Relaxed surfaces of Ta3Ti4Hg2B12 (R-3m)

Miller indices refer to the conventional cell with roughly a = 3.1 Å, c = 80.0 Å. A slab's termination, or an adsorbate's site, needn't be the most stable one. Unless it was free, the lattice is the bulk crystal's, which may come from another functional.

A (0001) slab (12 B, 2 Hg, 3 Ta and 4 Ti atoms), relaxed in r2SCAN:
21
Lattice="3.062 0 0 -1.531 2.6518 0 0 0 38.9727" pbc="T T F"
Hg 0 0 7.437
Ta 0 1.768 9.858
B 0 0 11.437
B 1.531 0.884 11.439
Ti 0 1.768 13.035
B 0 0 14.632
B 1.531 0.884 14.634
Ti 0 1.768 16.251
B 0 0 17.814
B 1.531 0.884 17.816
Ta 0 1.768 19.486
B 0 0 21.156
B 1.531 0.884 21.158
Ti 0 1.768 22.721
B 0 0 24.339
B 1.531 0.884 24.341
Ti 0 1.768 25.938
B 0 0 27.533
B 1.531 0.884 27.535
Ta 0 1.768 29.115
Hg 1.531 0.884 31.536

A (0001) slab with O added as an adsorbate (36 B, 6 Hg, 1 O, 9 Ta and 12 Ti atoms), relaxed in r2SCAN with the first 57 atoms held:
64
Lattice="0 5.3035 0 -4.593 2.6518 0 0 0 38.9727" pbc="T T F"
Hg 0 0 6.187
Hg -1.531 2.652 6.187
Hg -3.062 5.304 6.187
Ta -3.062 1.768 8.608
Ta 0 1.768 8.608
Ta -1.531 4.42 8.608
B 0 0 10.187
B -1.531 0.884 10.189
B -1.531 2.652 10.187
B -3.062 3.536 10.189
B 0 3.536 10.189
B -3.062 5.304 10.187
Ti -3.062 1.768 11.785
Ti 0 1.768 11.785
Ti -1.531 4.42 11.785
B 0 0 13.382
B -1.531 0.884 13.384
B -1.531 2.652 13.382
B -3.062 3.536 13.384
B 0 3.536 13.384
B -3.062 5.304 13.382
Ti -3.062 1.768 15.001
Ti 0 1.768 15.001
Ti -1.531 4.42 15.001
B 0 0 16.564
B -1.531 0.884 16.566
B -1.531 2.652 16.564
B -3.062 3.536 16.566
B 0 3.536 16.566
B -3.062 5.304 16.564
Ta -3.062 1.768 18.236
Ta 0 1.768 18.236
Ta -1.531 4.42 18.236
B 0 0 19.906
B -1.531 0.884 19.908
B -1.531 2.652 19.906
B -3.062 3.536 19.908
B 0 3.536 19.908
B -3.062 5.304 19.906
Ti -3.062 1.768 21.471
Ti 0 1.768 21.471
Ti -1.531 4.42 21.471
B 0 0 23.089
B -1.531 0.884 23.091
B -1.531 2.652 23.089
B -3.062 3.536 23.091
B 0 3.536 23.091
B -3.062 5.304 23.089
Ti -3.062 1.768 24.688
Ti 0 1.768 24.688
Ti -1.531 4.42 24.688
B 0 0 26.283
B -1.531 0.884 26.285
B -1.531 2.652 26.283
B -3.062 3.536 26.285
B 0 3.536 26.285
B -3.062 5.304 26.283
Ta -3.062 1.768 27.795
Ta 0 1.768 27.923
Ta -1.531 4.42 27.923
Hg -1.488 0.859 30.303
Hg -0.043 3.511 30.303
Hg -3.062 3.586 30.303
O -3.062 1.768 31.567

A (0001) slab with O added as an adsorbate (36 B, 6 Hg, 1 O, 9 Ta and 12 Ti atoms), relaxed in r2SCAN with the first 57 atoms held:
64
Lattice="0 5.3035 0 -4.593 2.6518 0 0 0 38.9727" pbc="T T F"
Hg 0 0 6.187
Hg -1.531 2.652 6.187
Hg -3.062 5.304 6.187
Ta -3.062 1.768 8.608
Ta 0 1.768 8.608
Ta -1.531 4.42 8.608
B 0 0 10.187
B -1.531 0.884 10.189
B -1.531 2.652 10.187
B -3.062 3.536 10.189
B 0 3.536 10.189
B -3.062 5.304 10.187
Ti -3.062 1.768 11.785
Ti 0 1.768 11.785
Ti -1.531 4.42 11.785
B 0 0 13.382
B -1.531 0.884 13.384
B -1.531 2.652 13.382
B -3.062 3.536 13.384
B 0 3.536 13.384
B -3.062 5.304 13.382
Ti -3.062 1.768 15.001
Ti 0 1.768 15.001
Ti -1.531 4.42 15.001
B 0 0 16.564
B -1.531 0.884 16.566
B -1.531 2.652 16.564
B -3.062 3.536 16.566
B 0 3.536 16.566
B -3.062 5.304 16.564
Ta -3.062 1.768 18.236
Ta 0 1.768 18.236
Ta -1.531 4.42 18.236
B 0 0 19.906
B -1.531 0.884 19.908
B -1.531 2.652 19.906
B -3.062 3.536 19.908
B 0 3.536 19.908
B -3.062 5.304 19.906
Ti -3.062 1.768 21.471
Ti 0 1.768 21.471
Ti -1.531 4.42 21.471
B 0 0 23.089
B -1.531 0.884 23.091
B -1.531 2.652 23.089
B -3.062 3.536 23.091
B 0 3.536 23.091
B -3.062 5.304 23.089
Ti -3.062 1.768 24.688
Ti 0 1.768 24.688
Ti -1.531 4.42 24.688
B 0 0 26.283
B -1.531 0.884 26.285
B -1.531 2.652 26.283
B -3.062 3.536 26.285
B 0 3.536 26.285
B -3.062 5.304 26.283
Ta -3.041 1.756 27.875
Ta 0 1.792 27.875
Ta -1.552 4.407 27.875
Hg -1.577 0.91 30.275
Hg 0 3.483 30.275
Hg -3.016 3.562 30.275
O 0 0 31.529
